Relaxed surfaces of TlSb2O6 (P-31m)

Miller indices refer to the conventional cell with roughly a = 5.3 Å, c = 5.1 Å. A slab's termination, or an adsorbate's site, needn't be the most stable one. Unless it was free, the lattice is the bulk crystal's, which may come from another functional.

A (0001) slab (36 O, 12 Sb and 6 Tl atoms), relaxed in r2SCAN+rVV10 with the first 20 atoms held:
54
Lattice="5.3232 0 0 0 9.2201 0 0 0 29.7115" pbc="T T F"
Tl 0 0 12.304
Tl 2.662 4.61 12.304
O 1.992 0 13.767
O 4.327 1.725 13.767
O 1.666 2.885 13.767
O 4.654 4.61 13.767
O 1.666 6.335 13.767
O 4.327 7.495 13.767
Sb 2.662 1.537 14.856
Sb 0 3.073 14.856
Sb 0 6.147 14.856
Sb 2.662 7.683 14.856
O 3.331 0 15.944
O 0.996 1.725 15.944
O 3.658 2.885 15.944
O 0.67 4.61 15.944
O 3.658 6.335 15.944
O 0.996 7.495 15.944
Tl 0 0 17.408
Tl 2.662 4.61 17.408
Tl 0.016 0 7.315
O 2.013 0 8.928
O 1.643 2.825 8.913
O 4.657 4.61 8.944
O 1.643 6.395 8.913
O 4.329 1.697 8.953
O 4.329 7.523 8.953
Sb 0.007 3.085 9.945
Sb 0.007 6.135 9.945
Sb 2.653 1.548 9.979
Sb 2.653 7.672 9.979
O 3.331 0 11.114
O 0.976 1.708 11.122
O 3.656 2.901 11.106
O 0.711 4.61 11.111
O 3.656 6.32 11.106
O 0.976 7.512 11.122
O 1.951 0 18.6
O 4.328 1.709 18.605
O 1.685 2.902 18.589
O 4.654 4.61 18.597
O 1.685 6.318 18.589
O 4.328 7.511 18.605
Sb 0.009 3.062 19.733
Sb 0.009 6.158 19.733
Sb 2.654 1.525 19.767
Sb 2.654 7.695 19.767
O 3.328 0 20.767
O 1.019 1.785 20.798
O 3.656 2.913 20.758
O 0.649 4.61 20.784
O 3.656 6.307 20.758
O 1.019 7.435 20.798
Tl 2.645 4.61 22.397

A (0001) slab (18 O, 6 Sb and 3 Tl atoms), relaxed in r2SCAN+rVV10 with the first 9 atoms held:
27
Lattice="5.3232 0 0 -2.6616 4.6101 0 0 0 28.2482" pbc="T T F"
Tl 0 0 12.304
O 1.992 0 13.767
O -0.996 1.725 13.767
O 1.666 2.885 13.767
Sb 2.662 1.537 14.856
Sb 0 3.073 14.856
O 3.331 0 15.944
O 0.996 1.725 15.944
O -1.666 2.885 15.944
Tl 0 0 7.14
O 2.03 0 8.652
O -1.015 1.758 8.652
O 1.647 2.852 8.652
Sb 2.662 1.537 9.758
Sb 0 3.073 9.758
O 3.334 0 10.851
O 0.995 1.723 10.851
O -1.667 2.887 10.851
Tl 0 0 17.444
O 1.974 0 18.432
O -0.987 1.71 18.432
O 1.675 2.9 18.432
Sb 2.662 1.537 19.645
Sb 0 3.073 19.645
O 3.367 0 20.582
O 0.978 1.694 20.582
O -1.684 2.916 20.582
